Relaxed structures: TiCu3Te3Se

In TiCu3Te3Se, one Te atom in 12 was replaced by P, S or I. All runs used one cell of 32 atoms, in which the atoms and the lattice relaxed.

TiCu3Te3Se (R3m), relaxed in r2SCAN:
{"group": "R3m", "cell": {"a": 8.295, "c": 10.116}, "sites": [["Cu", "9b", 0.1702, 0.3404, 0.6673], ["Se", "3a", 0, 0, 0.0667], ["Te", "9b", 0.0137, 0.5068, 0.0776], ["Ti", "3a", 0, 0, 0.8285]]}

TiCu3Te3Se (R3m), relaxed in PBEsol:
{"group": "R3m", "cell": {"a": 8.121, "c": 9.95}, "sites": [["Cu", "9b", 0.1702, 0.3404, 0.6666], ["Se", "3a", 0, 0, 0.0722], ["Te", "9b", 0.0214, 0.5107, 0.0762], ["Ti", "3a", 0, 0, 0.8291]]}

TiCu3Te3Se (R3m), relaxed in HSE06:
{"group": "R3m", "cell": {"a": 8.439, "c": 10.083}, "sites": [["Cu", "9b", 0.1709, 0.3418, 0.6702], ["Se", "3a", 0, 0, 0.062], ["Te", "9b", 0.0073, 0.5036, 0.0772], ["Ti", "3a", 0, 0, 0.8256]]}

P substituting for Te in TiCu3Te3Se (R3m), 1 in 12, relaxed in r2SCAN:
32
Lattice="-0.0047 9.5347 3.2916 8.3218 -4.8046 3.3852 8.2596 4.7633 -3.2916" pbc="T T T"
Ti 8.268 4.759 -1.52
Te 6.101 3.525 -0.677
Te 10.436 3.507 -0.694
Te 8.253 7.252 -0.677
Cu 8.266 2.298 0.024
Cu 10.398 5.99 0.024
Cu 6.157 5.977 0.16
Ti 4.11 7.159 1.712
Ti 8.304 -0.048 1.75
Ti 12.449 7.13 1.75
Te 6.153 -1.326 2.548
P 6.038 6.046 2.469
Te 12.48 9.633 2.548
Te 10.467 -1.278 2.609
Se 4.173 2.385 2.634
Te 8.293 2.452 2.606
Te 1.986 5.864 2.576
Te 10.278 5.89 2.606
Te 14.595 5.872 2.609
Se 8.276 9.491 2.634
Te 4.17 9.646 2.576
Se 12.452 2.343 2.688
Cu 4.33 4.755 3.233
Cu 6.302 8.17 3.233
Cu 6.171 1.161 3.31
Cu 2.034 8.357 3.302
Cu 10.335 8.374 3.31
Cu 8.311 -2.474 3.397
Cu 10.413 1.19 3.372
Cu 12.431 4.685 3.372
Cu 14.553 8.337 3.397
Se 8.33 4.722 6.037

P substituting for Te in TiCu3Te3Se (R3m), 1 in 12, relaxed in PBEsol:
32
Lattice="0.0005 9.3403 3.2461 8.1297 -4.6937 3.3135 8.0887 4.6706 -3.2461" pbc="T T T"
Ti 8.095 4.667 -1.509
Te 5.926 3.432 -0.661
Te 10.263 3.415 -0.678
Te 8.08 7.162 -0.661
Cu 8.093 2.253 0.016
Cu 10.185 5.876 0.016
Cu 6.025 5.862 0.146
Ti 8.115 -0.039 1.704
Ti 4.026 7.016 1.671
Ti 12.18 7.003 1.704
P 5.96 5.9 2.43
Te 5.961 -1.31 2.516
Se 4.083 2.349 2.533
Se 8.097 9.301 2.533
Te 12.204 9.503 2.516
Te 10.281 -1.269 2.569
Se 12.178 2.31 2.562
Te 8.108 2.466 2.564
Te 1.901 5.719 2.553
Te 14.329 5.741 2.569
Te 10.008 5.756 2.564
Te 4.087 9.506 2.553
Cu 4.22 4.668 3.194
Cu 6.157 8.023 3.194
Cu 8.124 -2.411 3.334
Cu 6.035 1.147 3.261
Cu 10.187 1.179 3.309
Cu 12.161 4.599 3.309
Cu 1.999 8.186 3.259
Cu 10.113 8.211 3.261
Cu 14.239 8.181 3.334
Se 8.143 4.639 5.876

P substituting for Te in TiCu3Te3Se (R3m), 1 in 12, relaxed in HSE06 (doubtful: the cells may differ in a second way, such as a distortion that only some of them made, so their differences needn't come from the stated change):
32
Lattice="-0.0215 9.6497 3.1665 8.6049 -4.968 3.52 8.3676 4.8062 -3.1665" pbc="T T T"
Ti 8.377 4.801 -1.384
Te 6.235 3.54 -0.57
Te 10.559 3.541 -0.553
Te 8.398 7.286 -0.57
Cu 8.405 2.286 0.13
Cu 6.22 6.046 0.124
Cu 10.569 6.034 0.13
Ti 4.184 7.222 1.786
Ti 8.549 -0.137 1.869
Ti 12.74 7.121 1.869
P 6.128 6.099 2.531
Te 6.409 -1.457 2.592
Te 2.071 5.893 2.58
Te 12.813 9.634 2.592
Te 4.278 9.716 2.58
Te 10.705 -1.365 2.722
Se 4.289 2.332 2.654
Te 8.547 2.348 2.723
Te 10.586 5.88 2.723
Te 14.88 5.868 2.722
Se 8.471 9.576 2.654
Se 12.785 2.256 2.912
Cu 4.453 4.721 3.155
Cu 6.484 8.239 3.155
Cu 2.032 8.464 3.153
Cu 6.322 1.087 3.266
Cu 10.566 8.437 3.266
Cu 8.564 -2.607 3.503
Cu 10.701 1.112 3.505
Cu 12.734 4.633 3.505
Cu 14.886 8.343 3.503
Se 8.595 4.675 6.084

S substituting for Te in TiCu3Te3Se (R3m), 1 in 12, relaxed in r2SCAN:
32
Lattice="-0.02 9.525 3.3531 8.2702 -4.7748 3.3385 8.2589 4.7452 -3.3531" pbc="T T T"
Ti 8.238 4.757 -1.608
Te 10.412 3.502 -0.775
Te 6.089 3.516 -0.738
Te 8.238 7.239 -0.738
Cu 8.253 2.291 -0.029
Cu 10.381 5.978 -0.029
Cu 6.175 5.949 0.139
Ti 8.242 -0.032 1.7
Ti 4.151 7.117 1.718
Ti 12.388 7.149 1.7
S 6.003 6.048 2.447
Te 6.094 -1.286 2.555
Te 10.411 -1.263 2.56
Se 4.154 2.403 2.646
Te 8.245 2.467 2.562
Te 1.997 5.873 2.587
Te 10.225 5.896 2.562
Te 14.538 5.886 2.56
Se 8.234 9.471 2.646
Te 4.151 9.604 2.587
Te 12.4 9.635 2.555
Se 12.417 2.345 2.652
Cu 6.14 1.182 3.327
Cu 10.368 1.207 3.326
Cu 12.377 4.688 3.326
Cu 4.264 4.761 3.315
Cu 6.248 8.197 3.315
Cu 2.011 8.352 3.343
Cu 10.285 8.361 3.327
Cu 8.261 -2.445 3.363
Cu 14.487 8.338 3.363
Se 8.257 4.746 6.028

S substituting for Te in TiCu3Te3Se (R3m), 1 in 12, relaxed in PBEsol:
32
Lattice="-0.0217 9.3315 3.29 8.114 -4.6846 3.2901 8.0922 4.647 -3.29" pbc="T T T"
Ti 8.075 4.657 -1.573
Te 5.921 3.414 -0.705
Te 10.252 3.4 -0.735
Te 8.074 7.144 -0.705
Cu 8.088 2.239 -0.021
Cu 10.176 5.855 -0.021
Cu 6.046 5.828 0.134
Ti 8.086 -0.039 1.674
Ti 4.06 6.975 1.686
Ti 12.148 6.995 1.674
S 5.912 5.906 2.416
Te 5.936 -1.293 2.531
Te 10.258 -1.273 2.538
Se 4.076 2.351 2.547
Te 8.088 2.46 2.536
Te 9.984 5.744 2.536
Te 14.302 5.732 2.538
Se 8.072 9.273 2.547
Te 12.158 9.485 2.531
Se 12.178 2.288 2.563
Te 1.913 5.724 2.559
Te 4.069 9.46 2.559
Cu 8.104 -2.401 3.319
Cu 6.021 1.152 3.277
Cu 10.165 1.175 3.281
Cu 12.136 4.588 3.281
Cu 4.178 4.659 3.261
Cu 6.125 8.031 3.261
Cu 1.968 8.183 3.291
Cu 10.083 8.188 3.277
Cu 14.202 8.161 3.319
Se 8.099 4.643 5.88

S substituting for Te in TiCu3Te3Se (R3m), 1 in 12, relaxed in HSE06 (doubtful: the cells may differ in a second way, such as a distortion that only some of them made, so their differences needn't come from the stated change):
32
Lattice="0.0119 9.828 3.4529 8.2361 -4.7551 3.0289 8.5054 4.9243 -3.4529" pbc="T T T"
Ti 8.426 4.97 -1.675
Te 10.606 3.711 -0.942
Te 6.266 3.748 -0.805
Te 8.404 7.452 -0.805
Cu 8.432 2.421 -0.272
Cu 10.637 6.24 -0.272
Cu 6.314 6.189 0.095
Ti 8.294 0.09 1.502
Ti 12.586 7.524 1.502
Ti 4.23 7.393 1.7
Te 10.448 -1.143 2.304
Te 8.271 2.601 2.347
Se 12.507 2.614 2.347
Te 10.4 6.289 2.347
Te 14.731 6.275 2.304
Te 6.124 -1.124 2.362
S 6.067 6.332 2.412
Te 12.552 10.011 2.362
Se 4.146 2.581 2.574
Te 2.061 6.168 2.575
Te 4.206 9.883 2.575
Se 8.355 9.872 2.574
Cu 10.473 1.388 2.97
Cu 12.552 4.988 2.97
Cu 8.284 -2.384 3.067
Cu 14.724 8.77 3.067
Cu 6.164 1.348 3.157
Cu 4.315 4.974 3.224
Cu 6.367 8.528 3.224
Cu 10.432 8.74 3.157
Cu 2.065 8.643 3.353
Se 8.231 5.083 5.873

I substituting for Te in TiCu3Te3Se (R3m), 1 in 12, relaxed in r2SCAN:
32
Lattice="-0.0028 9.5757 3.4136 8.2853 -4.7835 3.3946 8.2942 4.7854 -3.4136" pbc="T T T"
Ti 8.293 4.786 -1.677
Te 6.135 3.529 -0.822
Te 10.449 3.541 -0.8
Te 8.303 7.283 -0.822
Cu 6.178 6.007 -0.151
Cu 8.293 2.354 0.003
Cu 10.399 6.002 0.003
Ti 8.293 -0.003 1.739
Ti 4.143 7.182 1.738
Ti 12.44 7.181 1.739
Te 10.445 -1.256 2.591
Te 6.129 -1.237 2.613
Te 8.292 2.486 2.601
I 6.316 5.928 2.615
Te 10.285 5.937 2.601
Te 14.602 5.943 2.591
Te 2.002 5.954 2.592
Te 4.136 9.65 2.592
Te 12.427 9.672 2.613
Se 4.139 2.379 2.735
Se 12.431 2.397 2.744
Se 8.3 9.587 2.735
Cu 8.287 -2.439 3.395
Cu 6.178 1.223 3.412
Cu 10.397 1.205 3.388
Cu 12.446 4.754 3.388
Cu 2.025 8.405 3.437
Cu 10.321 8.399 3.412
Cu 14.547 8.404 3.395
Cu 4.035 4.682 3.458
Cu 6.254 8.526 3.458
Se 8.29 4.788 6.135

I substituting for Te in TiCu3Te3Se (R3m), 1 in 12, relaxed in PBEsol:
32
Lattice="-0.0067 9.3796 3.3485 8.1307 -4.6943 3.3446 8.1263 4.684 -3.3485" pbc="T T T"
Ti 8.125 4.685 -1.642
Te 5.965 3.427 -0.786
Te 10.284 3.438 -0.763
Te 8.134 7.184 -0.786
Cu 6.057 5.878 -0.1
Cu 8.124 2.299 0.01
Cu 10.191 5.879 0.01
Ti 8.134 -0.011 1.709
Ti 4.056 7.034 1.706
Ti 12.196 7.025 1.709
Te 10.287 -1.266 2.565
Te 5.968 -1.247 2.587
Se 4.061 2.33 2.635
Te 8.135 2.477 2.574
Te 1.917 5.802 2.561
I 6.222 5.784 2.576
Te 10.042 5.78 2.574
Te 14.359 5.788 2.565
Se 8.132 9.382 2.635
Te 4.053 9.502 2.561
Te 12.184 9.519 2.587
Se 12.191 2.337 2.656
Cu 10.196 1.171 3.341
Cu 12.203 4.648 3.341
Cu 8.127 -2.398 3.35
Cu 6.056 1.193 3.355
Cu 3.985 4.599 3.393
Cu 1.982 8.231 3.377
Cu 10.115 8.222 3.355
Cu 14.259 8.224 3.35
Cu 6.13 8.313 3.393
Se 8.131 4.681 5.984

I substituting for Te in TiCu3Te3Se (R3m), 1 in 12, relaxed in HSE06:
32
Lattice="-0.0077 9.7274 3.4455 8.4112 -4.8562 3.4059 8.428 4.8571 -3.4455" pbc="T T T"
Ti 8.425 4.859 -1.672
Te 6.274 3.616 -0.841
Te 10.573 3.619 -0.815
Te 8.426 7.343 -0.841
Cu 6.264 6.107 -0.151
Cu 8.421 2.379 -0.022
Cu 10.57 6.102 -0.022
Ti 8.409 -0.019 1.757
Ti 4.203 7.296 1.75
Ti 12.641 7.311 1.757
Te 10.554 -1.266 2.585
Te 6.255 -1.235 2.613
Te 8.412 2.468 2.603
I 6.373 6.044 2.62
Te 2.073 6.072 2.592
Te 10.489 6.065 2.603
Te 14.794 6.077 2.585
Te 4.198 9.753 2.592
Te 12.617 9.785 2.613
Se 4.201 2.422 2.815
Se 12.621 2.436 2.796
Se 8.424 9.735 2.815
Cu 8.406 -2.486 3.396
Cu 6.265 1.238 3.416
Cu 10.565 1.224 3.377
Cu 12.643 4.823 3.377
Cu 10.48 8.54 3.416
Cu 14.776 8.547 3.396
Cu 4.093 4.762 3.466
Cu 2.057 8.536 3.455
Cu 6.343 8.659 3.466
Se 8.421 4.861 6.243
